Relaxed crystal structures

MoNi6Zn (Pmm2), relaxed in r2SCAN:
{"group": "Pmm2", "cell": {"a": 4.09, "b": 5.035, "c": 4.377}, "sites": [["Mo", "1a", 0, 0, 0], ["Ni", "1b", 0, 0.5, 0.0117], ["Ni", "1c", 0.5, 0, 0.6551], ["Ni", "2g", 0, 0.2504, 0.5], ["Ni", "2h", 0.5, 0.2528, 0.1672], ["Zn", "1d", 0.5, 0.5, 0.6687]]}

NbNi6Al (Pmm2), relaxed in r2SCAN:
{"group": "Pmm2", "cell": {"a": 4.096, "b": 5.078, "c": 4.438}, "sites": [["Nb", "1a", 0, 0, 0], ["Ni", "1b", 0, 0.5, 0.0137], ["Ni", "1c", 0.5, 0, 0.6429], ["Ni", "2g", 0, 0.2545, 0.5007], ["Ni", "2h", 0.5, 0.2594, 0.1715], ["Al", "1d", 0.5, 0.5, 0.6754]]}

TiNi6Al (P4/mmm), relaxed in r2SCAN:
{"group": "P4/mmm", "cell": {"a": 3.561, "c": 7.033}, "sites": [["Ti", "1a", 0, 0, 0], ["Al", "1b", 0, 0, 0.5], ["Ni", "1c", 0.5, 0.5, 0], ["Ni", "1d", 0.5, 0.5, 0.5], ["Ni", "4i", 0, 0.5, 0.253]]}

TiNi6Al (P-6m2), relaxed in r2SCAN:
{"group": "P-6m2", "cell": {"a": 5.046, "c": 4.065}, "sites": [["Ti", "1c", "1/3", "2/3", 0], ["Al", "1f", "2/3", "1/3", 0.5], ["Ni", "3j", 0.8356, 0.1644, 0], ["Ni", "3k", 0.1625, 0.8375, 0.5]]}

TiNi6Al (P4/mmm), relaxed in r2SCAN:
{"group": "P4/mmm", "cell": {"a": 5.017, "c": 3.546}, "sites": [["Ti", "1a", 0, 0, 0], ["Al", "1c", 0.5, 0.5, 0], ["Ni", "2f", 0, 0.5, 0], ["Ni", "4k", 0.2509, 0.2509, 0.5]]}

TiNi6Al (Fm-3m), relaxed in r2SCAN:
{"group": "Fm-3m", "cell": {"a": 7.094}, "sites": [["Ti", "4a", 0, 0, 0], ["Al", "4b", 0.5, 0.5, 0.5], ["Ni", "24d", 0, 0.25, 0.25]]}

TiNi6Al (P4/mmm), relaxed in r2SCAN:
{"group": "P4/mmm", "cell": {"a": 3.618, "c": 6.877}, "sites": [["Ti", "1a", 0, 0, 0], ["Al", "1d", 0.5, 0.5, 0.5], ["Ni", "1c", 0.5, 0.5, 0], ["Ni", "1b", 0, 0, 0.5], ["Ni", "4i", 0, 0.5, 0.2521]]}
